Relaxed surfaces of CaNi3 (R-3m)

Miller indices refer to the conventional cell with roughly a = 5.0 Å, c = 24.0 Å. A slab's termination, or an adsorbate's site, needn't be the most stable one. Unless it was free, the lattice is the bulk crystal's, which may come from another functional.

A (0001) slab (3 Ca and 9 Ni atoms, net moment 4 μB), relaxed in RPBE with the first 6 atoms held:
12
Lattice="5.0711 0 0 -2.5355 4.3917 0 0 0 22.5578" pbc="T T F"
Ni 0 1.452 9.627
Ni -1.278 3.666 9.627
Ni 1.278 3.666 9.627
Ni 0 0 11.631
Ca 2.536 1.464 11.605
Ni 0 2.928 11.578
Ni 0 0 7.738
Ca 2.536 1.464 7.929
Ni 0 1.47 13.558
Ni -1.262 3.657 13.558
Ni 1.262 3.657 13.558
Ca 2.536 1.464 15.105

A (0001) slab with CO added as an adsorbate (1 C, 3 Ca, 9 Ni and 1 O atoms, net moment 3 μB), relaxed in RPBE with the first 8 atoms held:
14
Lattice="5.0711 0 0 -2.5355 4.3917 0 0 0 22.5578" pbc="T T F"
Ni 0 0 6.488
Ca 2.536 1.464 6.679
Ni 0 1.452 8.377
Ni -1.278 3.666 8.377
Ni 1.278 3.666 8.377
Ni 0 2.928 10.328
Ni 0 0 10.381
Ca 2.536 1.464 10.355
Ni 0.035 1.463 12.338
Ni -1.251 3.69 12.338
Ni 1.291 3.673 12.408
C -0.018 2.918 13.6
Ca 2.661 1.536 14.028
O -0.203 2.811 14.868

A (0001) slab with CO added as an adsorbate (1 C, 3 Ca, 9 Ni and 1 O atoms, net moment 3 μB), relaxed in RPBE with the first 7 atoms held:
14
Lattice="5.0711 0 0 -2.5355 4.3917 0 0 0 22.5578" pbc="T T F"
Ca 2.536 1.464 6.202
Ni 0 1.47 7.75
Ni -1.262 3.657 7.75
Ni 1.262 3.657 7.75
Ni 0 0 9.677
Ca 2.536 1.464 9.703
Ni 0 2.928 9.729
Ni 0 1.453 11.658
Ni -1.277 3.665 11.658
Ni 1.277 3.665 11.658
Ca 2.536 1.464 13.48
Ni 0 0 13.615
C -2.536 4.391 15.343
O 2.536 4.39 16.517
